Relaxed structures: Fm-3m Al(100) on P63/mmc PtSb(10-10)

6 cells of Al(100) on 2 of PtSb(10-10), with [011] along [0001]; the film is strained by −1.4% and −1.9% in the plane and +2.0% along its normal. The learned potential PET-MAD placed the film on the substrate, for up to three pairs of terminations. DFT then relaxed up to 6 Å on each side of the interface, with the rest of the substrate held and the rest of the film rigid, and the same atoms of each slab alone.

The interface (Al36Pt16Sb16), relaxed in r2SCAN+rVV10:
68
Lattice="0 5.5203 0 -8.3199 0 0 0 0 38.4" pbc="T T F"
Sb -4.16 1.378 6.601
Sb 0 1.378 6.601
Pt -6.246 0.005 7.816
Pt -2.086 0.005 7.816
Pt -6.242 2.747 7.814
Pt -2.082 2.747 7.814
Sb -4.161 4.137 8.857
Sb -0.002 4.137 8.857
Sb -6.24 1.378 10.141
Sb -2.08 1.378 10.141
Pt -4.16 2.765 11.305
Pt 0 2.765 11.305
Pt -4.161 5.516 11.301
Pt -0.001 5.516 11.301
Sb -6.24 4.14 12.49
Sb -2.08 4.14 12.49
Sb -4.16 1.38 13.691
Sb 0 1.38 13.691
Pt -6.237 0.009 14.777
Pt -2.091 0.007 14.775
Pt -6.22 2.745 15.05
Pt -2.108 2.743 15.051
Sb -4.168 4.236 16.041
Sb -0.004 4.203 15.982
Sb -6.224 1.455 17.443
Sb -2.148 1.465 17.454
Pt -0.031 0.026 18.202
Pt -4.19 5.408 18.422
Sb -1.958 4.077 19.348
Pt -4.213 2.514 19.416
Sb -6.427 4.099 19.382
Pt -0.133 1.687 20.331
Al -4.278 0.536 20.959
Al -7.004 0.241 21.72
Al -1.564 0.224 21.724
Al -4.309 3.192 21.768
Al -7.105 3.014 21.887
Al -1.52 2.997 21.881
Al -5.658 1.615 23.704
Al -2.953 1.61 23.707
Al -5.68 4.438 23.777
Al -2.94 4.438 23.766
Al -0.15 4.455 23.778
Al -0.147 1.649 23.878
Al -7.072 0.287 25.822
Al -4.314 0.289 25.773
Al -1.558 0.286 25.824
Al -4.314 3.028 25.776
Al -7.068 3.051 25.785
Al -1.559 3.052 25.78
Al -5.703 1.665 27.834
Al -2.93 1.665 27.834
Al -0.157 1.665 27.834
Al -5.703 4.425 27.834
Al -2.93 4.425 27.834
Al -0.157 4.425 27.834
Al -7.092 0.283 29.877
Al -4.318 0.283 29.877
Al -1.545 0.283 29.877
Al -7.092 3.043 29.877
Al -4.318 3.043 29.877
Al -1.545 3.043 29.877
Al -5.704 1.662 31.93
Al -2.931 1.662 31.93
Al -0.158 1.662 31.93
Al -5.704 4.422 31.93
Al -2.931 4.422 31.93
Al -0.158 4.422 31.93

The strained slab of Fm-3m Al(100) alone (Al36), relaxed in r2SCAN+rVV10:
36
Lattice="0 5.5203 0 -8.3199 0 0 0 0 24" pbc="T T F"
Al -7.135 0.342 6.949
Al -4.361 0.342 6.949
Al -1.588 0.342 6.949
Al -7.135 3.102 6.949
Al -4.361 3.102 6.949
Al -1.588 3.102 6.949
Al -5.748 1.722 8.989
Al -2.975 1.722 8.989
Al -0.201 1.722 8.989
Al -5.748 4.482 8.989
Al -2.975 4.482 8.989
Al -0.201 4.482 8.989
Al -7.135 0.342 10.991
Al -4.361 0.342 10.991
Al -1.588 0.342 10.991
Al -7.135 3.102 10.991
Al -4.361 3.102 10.991
Al -1.588 3.102 10.991
Al -5.748 1.722 13.019
Al -2.974 1.722 13.019
Al -0.201 1.722 13.019
Al -5.748 4.482 13.019
Al -2.974 4.482 13.019
Al -0.201 4.482 13.019
Al -7.136 0.341 15.062
Al -4.363 0.341 15.062
Al -1.59 0.341 15.062
Al -7.136 3.101 15.062
Al -4.363 3.101 15.062
Al -1.59 3.101 15.062
Al -5.749 1.72 17.116
Al -2.976 1.72 17.116
Al -0.202 1.72 17.116
Al -5.749 4.48 17.116
Al -2.976 4.48 17.116
Al -0.202 4.48 17.116
